Relaxed surfaces of MgTi4N5 (Immm)

Miller indices refer to the conventional cell with roughly a = 3.0 Å, b = 4.2 Å, c = 15.1 Å. A slab's termination, or an adsorbate's site, needn't be the most stable one. Unless it was free, the lattice is the bulk crystal's, which may come from another functional.

A (010) slab (4 Mg, 20 N and 16 Ti atoms), relaxed in RPBE:
40
Lattice="3.0342 0 0 0 15.198 0 0 0 21.1" pbc="T T F"
Mg 0 0 7.237
N 1.517 1.654 7.303
N 1.517 4.602 7.324
N 1.517 7.599 7.319
N 1.517 10.596 7.324
N 1.517 13.544 7.303
Ti 0 3.075 7.479
Ti 0 6.095 7.521
Ti 0 9.103 7.521
Ti 0 12.123 7.479
N 0 0 9.42
Ti 1.517 1.491 9.448
N 0 3.032 9.441
N 0 12.166 9.441
Ti 1.517 13.707 9.448
N 0 6.051 9.478
Mg 1.517 7.599 9.538
N 0 9.147 9.478
Ti 1.517 4.531 9.556
Ti 1.517 10.667 9.556
Ti 0 3.068 11.544
Ti 0 12.13 11.544
Mg 0 0 11.562
N 1.517 1.548 11.622
N 1.517 13.65 11.622
N 1.517 4.567 11.659
Ti 0 6.108 11.652
N 1.517 7.599 11.68
Ti 0 9.09 11.652
N 1.517 10.631 11.659
Ti 1.517 1.504 13.579
Ti 1.517 4.524 13.621
Ti 1.517 10.674 13.621
Ti 1.517 13.694 13.579
N 0 0 13.781
N 0 2.997 13.776
N 0 5.945 13.797
N 0 9.253 13.797
N 0 12.201 13.776
Mg 1.517 7.599 13.863

A (010) slab with F added as an adsorbate (1 F, 8 Mg, 40 N and 32 Ti atoms), relaxed in RPBE with the first 40 atoms held:
81
Lattice="6.0683 0 0 0 15.198 0 0 0 21.1" pbc="T T F"
Mg 0 0 5.987
Mg 3.034 0 5.987
N 1.517 1.654 6.053
N 4.551 1.654 6.053
N 1.517 4.602 6.074
N 4.551 4.602 6.074
N 1.517 7.599 6.069
N 4.551 7.599 6.069
N 1.517 10.596 6.074
N 4.551 10.596 6.074
N 1.517 13.544 6.053
N 4.551 13.544 6.053
Ti 0 3.075 6.229
Ti 3.034 3.075 6.229
Ti 0 12.123 6.229
Ti 3.034 12.123 6.229
Ti 0 6.095 6.271
Ti 3.034 6.095 6.271
Ti 0 9.103 6.271
Ti 3.034 9.103 6.271
N 0 0 8.17
N 3.034 0 8.17
Ti 1.517 1.491 8.198
Ti 4.551 1.491 8.198
N 0 3.032 8.191
N 3.034 3.032 8.191
N 0 6.051 8.228
N 3.034 6.051 8.228
N 0 9.147 8.228
N 3.034 9.147 8.228
N 0 12.166 8.191
N 3.034 12.166 8.191
Ti 1.517 13.707 8.198
Ti 4.551 13.707 8.198
Ti 1.517 4.531 8.306
Ti 4.551 4.531 8.306
Mg 1.517 7.599 8.288
Mg 4.551 7.599 8.288
Ti 1.517 10.667 8.306
Ti 4.551 10.667 8.306
Mg 0.001 0.005 10.311
Mg 3.033 0.005 10.311
Ti 0.021 3.093 10.301
Ti 3.013 3.093 10.301
Ti 0 12.13 10.293
Ti 3.034 12.13 10.293
N 1.517 1.556 10.373
N 4.551 1.553 10.374
N 1.517 4.567 10.449
N 4.551 4.571 10.416
Ti 0.03 6.089 10.439
Ti 3.005 6.089 10.439
N 1.517 7.598 10.437
N 4.551 7.601 10.43
Ti 3.037 9.08 10.407
Ti 6.065 9.08 10.407
N 1.517 10.631 10.406
N 4.551 10.629 10.406
N 1.517 13.653 10.37
N 4.551 13.651 10.369
Ti 1.517 1.516 12.331
Ti 4.551 1.501 12.312
Ti 1.517 13.701 12.327
Ti 4.551 13.693 12.325
Ti 4.551 4.509 12.381
Ti 1.517 10.682 12.367
Ti 4.551 10.676 12.368
N 0.001 0.002 12.522
N 3.033 0.002 12.522
N 3.045 2.994 12.495
N 6.058 2.994 12.494
N 3.044 5.963 12.515
N 6.058 5.962 12.514
N 0 9.256 12.54
N 3.034 9.256 12.54
N 0 12.204 12.52
N 3.034 12.204 12.52
Mg 1.517 7.61 12.629
Mg 4.551 7.599 12.617
Ti 1.517 4.534 12.724
F 1.516 4.483 14.566

A (010) slab with F added as an adsorbate (1 F, 8 Mg, 40 N and 32 Ti atoms), relaxed in RPBE with the first 40 atoms held:
81
Lattice="6.0683 0 0 0 15.198 0 0 0 21.1" pbc="T T F"
Mg 0 0 5.987
Mg 3.034 0 5.987
N 1.517 1.654 6.053
N 4.551 1.654 6.053
N 1.517 4.602 6.074
N 4.551 4.602 6.074
N 1.517 7.599 6.069
N 4.551 7.599 6.069
N 1.517 10.596 6.074
N 4.551 10.596 6.074
N 1.517 13.544 6.053
N 4.551 13.544 6.053
Ti 0 3.075 6.229
Ti 3.034 3.075 6.229
Ti 0 12.123 6.229
Ti 3.034 12.123 6.229
Ti 0 6.095 6.271
Ti 3.034 6.095 6.271
Ti 0 9.103 6.271
Ti 3.034 9.103 6.271
N 0 0 8.17
N 3.034 0 8.17
Ti 1.517 1.491 8.198
Ti 4.551 1.491 8.198
N 0 3.032 8.191
N 3.034 3.032 8.191
N 0 6.051 8.228
N 3.034 6.051 8.228
N 0 9.147 8.228
N 3.034 9.147 8.228
N 0 12.166 8.191
N 3.034 12.166 8.191
Ti 1.517 13.707 8.198
Ti 4.551 13.707 8.198
Ti 1.517 4.531 8.306
Ti 4.551 4.531 8.306
Mg 1.517 7.599 8.288
Mg 4.551 7.599 8.288
Ti 1.517 10.667 8.306
Ti 4.551 10.667 8.306
Mg 0 0 10.304
Mg 3.034 0 10.305
Ti 0 3.056 10.281
Ti 3.034 3.063 10.288
Ti 0 12.142 10.281
Ti 3.034 12.135 10.288
N 1.518 1.542 10.366
N 4.55 1.542 10.366
N 1.511 4.563 10.406
N 4.558 4.563 10.406
N 1.511 10.635 10.406
N 4.558 10.635 10.406
N 1.518 13.656 10.366
N 4.55 13.656 10.366
Ti 0 6.145 10.472
Ti 3.034 6.133 10.465
N 1.517 7.599 10.468
N 4.552 7.599 10.468
Ti 0 9.053 10.472
Ti 3.034 9.065 10.465
Ti 1.516 1.493 12.322
Ti 4.552 1.493 12.322
Ti 1.516 13.705 12.322
Ti 4.552 13.705 12.322
Ti 1.513 4.492 12.364
Ti 4.556 4.492 12.364
N 3.034 5.841 12.436
N 3.034 9.357 12.436
Ti 1.513 10.706 12.364
Ti 4.556 10.706 12.364
N 0 0 12.519
N 3.034 0 12.525
N 0 2.971 12.522
N 3.034 2.974 12.516
N 0 12.227 12.522
N 3.034 12.224 12.516
N 0 5.924 12.573
N 0 9.274 12.573
Mg 1.606 7.599 12.924
Mg 4.462 7.599 12.924
F 3.034 7.599 14.39

A (010) slab (8 Mg, 40 N and 32 Ti atoms), relaxed in RPBE with the first 40 atoms held:
80
Lattice="6.0683 0 0 0 15.198 0 0 0 21.1" pbc="T T F"
Mg 0 0 5.987
Mg 3.034 0 5.987
N 1.517 1.654 6.053
N 4.551 1.654 6.053
N 1.517 4.602 6.074
N 4.551 4.602 6.074
N 1.517 7.599 6.069
N 4.551 7.599 6.069
N 1.517 10.596 6.074
N 4.551 10.596 6.074
N 1.517 13.544 6.053
N 4.551 13.544 6.053
Ti 0 3.075 6.229
Ti 3.034 3.075 6.229
Ti 0 12.123 6.229
Ti 3.034 12.123 6.229
Ti 0 6.095 6.271
Ti 3.034 6.095 6.271
Ti 0 9.103 6.271
Ti 3.034 9.103 6.271
N 0 0 8.17
N 3.034 0 8.17
Ti 1.517 1.491 8.198
Ti 4.551 1.491 8.198
N 0 3.032 8.191
N 3.034 3.032 8.191
N 0 6.051 8.228
N 3.034 6.051 8.228
N 0 9.147 8.228
N 3.034 9.147 8.228
N 0 12.166 8.191
N 3.034 12.166 8.191
Ti 1.517 13.707 8.198
Ti 4.551 13.707 8.198
Ti 1.517 4.531 8.306
Ti 4.551 4.531 8.306
Mg 1.517 7.599 8.288
Mg 4.551 7.599 8.288
Ti 1.517 10.667 8.306
Ti 4.551 10.667 8.306
Mg 0 0 10.31
Mg 3.034 0 10.31
Ti 0 3.069 10.294
Ti 3.034 3.069 10.294
Ti 0 12.129 10.294
Ti 3.034 12.129 10.294
N 1.517 1.548 10.37
N 4.551 1.547 10.371
N 1.517 4.567 10.407
N 4.551 4.568 10.407
Ti 0.002 6.113 10.403
Ti 3.033 6.113 10.403
N 1.517 7.6 10.429
N 4.551 7.599 10.428
Ti 3.035 9.086 10.403
Ti 6.068 9.086 10.403
N 1.517 10.631 10.406
N 4.551 10.631 10.407
N 1.517 13.65 10.37
N 4.551 13.65 10.37
Ti 1.517 1.503 12.326
Ti 4.551 1.504 12.326
Ti 1.517 13.694 12.327
Ti 4.551 13.693 12.326
Ti 1.517 4.527 12.369
Ti 4.551 4.521 12.369
Ti 1.517 10.676 12.368
Ti 4.551 10.674 12.369
N 0 0 12.528
N 3.034 0 12.528
N 3.035 2.998 12.524
N 6.067 2.998 12.524
N 0 5.945 12.545
N 3.034 5.946 12.546
N 0 9.252 12.545
N 3.034 9.252 12.545
N 0 12.201 12.525
N 3.034 12.201 12.525
Mg 1.517 7.602 12.614
Mg 4.551 7.597 12.616

A (105) slab (4 Mg, 20 N and 16 Ti atoms), relaxed in RPBE:
40
Lattice="4.2667 0 0 -2.1333 10.737 0 0 0 21.2277" pbc="T T F"
Mg 2.133 2.148 7.327
N 0 10.661 7.298
N 0 2.179 7.394
N 2.133 4.386 7.38
N 0 6.464 7.354
N 2.133 8.613 7.38
Ti 0 4.283 7.531
Ti 2.133 6.477 7.534
Ti 0 8.632 7.516
Ti 2.133 10.731 7.537
N 0 0.022 9.5
Mg 2.133 0.048 9.54
N 0 4.31 9.505
Ti 0 6.441 9.543
N 2.133 6.471 9.522
N 0 8.583 9.498
Ti 0 2.183 9.555
N 2.133 2.211 9.572
Ti 2.133 4.32 9.59
Ti 2.133 8.587 9.576
Ti 0 4.312 11.638
Ti 0 0.045 11.651
N 2.133 0.049 11.73
N 0 2.161 11.706
Ti 2.133 2.191 11.684
N 2.133 4.322 11.723
N 0 6.421 11.655
Ti 2.133 6.449 11.673
Mg 0 8.583 11.687
N 2.133 8.61 11.728
Ti 2.133 0 13.711
Ti 0 2.155 13.694
Ti 2.133 4.349 13.697
Ti 2.133 8.638 13.691
N 0 0.019 13.847
N 0 4.246 13.848
N 2.133 6.453 13.834
N 2.133 2.168 13.873
Mg 0 6.484 13.901
N 0 8.708 13.93

A (105) slab with F added as an adsorbate (1 F, 8 Mg, 40 N and 32 Ti atoms), relaxed in RPBE with the first 40 atoms held:
81
Lattice="8.5334 0 0 -2.1333 10.737 0 0 0 21.2277" pbc="T T F"
N 0 10.661 6.048
N 4.267 10.661 6.048
Mg 2.133 2.148 6.077
Mg 6.4 2.148 6.077
N 0 2.179 6.144
N 4.267 2.179 6.144
N 2.133 4.386 6.13
N 6.4 4.386 6.13
N 0 6.464 6.104
N 4.267 6.464 6.104
N 2.133 8.613 6.13
N 6.4 8.613 6.13
Ti 0 4.283 6.281
Ti 4.267 4.283 6.281
Ti 2.133 6.477 6.284
Ti 6.4 6.477 6.284
Ti 0 8.632 6.266
Ti 4.267 8.632 6.266
Ti 2.133 10.731 6.287
Ti 6.4 10.731 6.287
N 0 0.022 8.25
N 4.267 0.022 8.25
N 0 8.583 8.248
N 4.267 8.583 8.248
Mg 2.133 0.048 8.29
Mg 6.4 0.048 8.29
Ti 0 2.183 8.305
N 2.133 2.211 8.322
Ti 4.267 2.183 8.305
N 6.4 2.211 8.322
N 0 4.31 8.255
Ti 2.133 4.32 8.34
N 4.267 4.31 8.255
Ti 6.4 4.32 8.34
Ti 0 6.441 8.293
Ti 4.267 6.441 8.293
N 2.133 6.471 8.272
N 6.4 6.471 8.272
Ti 2.133 8.587 8.326
Ti 6.4 8.587 8.326
Ti 4.268 0.05 10.4
Ti 0 0.083 10.41
Ti 2.072 2.196 10.436
Ti 6.461 2.194 10.437
Ti 0.001 4.285 10.411
Ti 4.266 4.327 10.387
N 0 6.427 10.41
Ti 2.114 6.45 10.434
N 4.267 6.416 10.402
Ti 6.419 6.451 10.434
Mg -0.002 8.594 10.44
Mg 4.268 8.584 10.438
N 2.134 0.06 10.479
N 6.399 0.059 10.478
N 0 2.163 10.497
N 4.267 2.166 10.463
N 2.137 4.323 10.478
N 6.396 4.322 10.478
N 2.133 8.617 10.478
N 6.4 8.611 10.479
Ti 4.267 2.156 12.434
Ti 2.134 8.649 12.442
Ti 6.397 8.639 12.437
Ti 2.13 0.006 12.465
Ti 6.402 0.008 12.463
Ti 2.132 4.349 12.453
Ti 6.4 4.346 12.453
N 0 0.015 12.567
N 4.267 0.029 12.594
N 2.15 2.179 12.59
N 6.383 2.179 12.589
N 0 4.263 12.57
N 4.267 4.251 12.592
N 2.132 6.46 12.576
N 6.4 6.461 12.575
Mg 0.001 6.493 12.665
Mg 4.266 6.49 12.653
N -0.001 8.714 12.678
N 4.269 8.711 12.674
Ti 0.001 2.167 12.805
F -0.001 2.139 14.646

A (105) slab (8 Mg, 40 N and 32 Ti atoms), relaxed in RPBE with the first 40 atoms held:
80
Lattice="8.5334 0 0 -2.1333 10.737 0 0 0 21.2277" pbc="T T F"
N 0 10.661 6.048
N 4.267 10.661 6.048
Mg 2.133 2.148 6.077
Mg 6.4 2.148 6.077
N 0 2.179 6.144
N 4.267 2.179 6.144
N 2.133 4.386 6.13
N 6.4 4.386 6.13
N 0 6.464 6.104
N 4.267 6.464 6.104
N 2.133 8.613 6.13
N 6.4 8.613 6.13
Ti 0 4.283 6.281
Ti 4.267 4.283 6.281
Ti 2.133 6.477 6.284
Ti 6.4 6.477 6.284
Ti 0 8.632 6.266
Ti 4.267 8.632 6.266
Ti 2.133 10.731 6.287
Ti 6.4 10.731 6.287
N 0 0.022 8.25
N 4.267 0.022 8.25
N 0 8.583 8.248
N 4.267 8.583 8.248
Mg 2.133 0.048 8.29
Mg 6.4 0.048 8.29
Ti 0 2.183 8.305
N 2.133 2.211 8.322
Ti 4.267 2.183 8.305
N 6.4 2.211 8.322
N 0 4.31 8.255
Ti 2.133 4.32 8.34
N 4.267 4.31 8.255
Ti 6.4 4.32 8.34
Ti 0 6.441 8.293
Ti 4.267 6.441 8.293
N 2.133 6.471 8.272
N 6.4 6.471 8.272
Ti 2.133 8.587 8.326
Ti 6.4 8.587 8.326
Ti 0 0.036 10.4
Ti 4.267 0.037 10.398
Ti 2.131 2.196 10.435
Ti 6.402 2.196 10.436
Ti 0 4.319 10.387
Ti 4.266 4.324 10.383
N 0 6.424 10.41
Ti 2.126 6.447 10.43
N 4.267 6.419 10.407
Ti 6.407 6.447 10.43
Mg 0 8.583 10.44
Mg 4.266 8.58 10.439
N 2.134 0.049 10.48
N 6.398 0.049 10.48
N 0 2.161 10.459
N 4.266 2.161 10.46
N 2.135 4.322 10.478
N 6.398 4.322 10.478
N 2.134 8.609 10.478
N 6.4 8.609 10.479
Ti 0 2.157 12.447
Ti 4.267 2.154 12.448
Ti 2.135 4.346 12.45
Ti 2.134 8.641 12.444
Ti 6.4 8.638 12.444
Ti 6.398 4.348 12.45
Ti 0.001 10.736 12.464
Ti 4.265 10.736 12.463
N -0.001 0.019 12.6
N 4.266 0.019 12.6
N 2.134 2.17 12.624
N 6.399 2.171 12.624
N 0.001 4.246 12.602
N 4.267 4.247 12.604
N 2.133 6.456 12.586
N 6.4 6.454 12.585
Mg 0.001 6.485 12.661
Mg 4.266 6.486 12.655
N 0 8.706 12.685
N 4.267 8.706 12.684
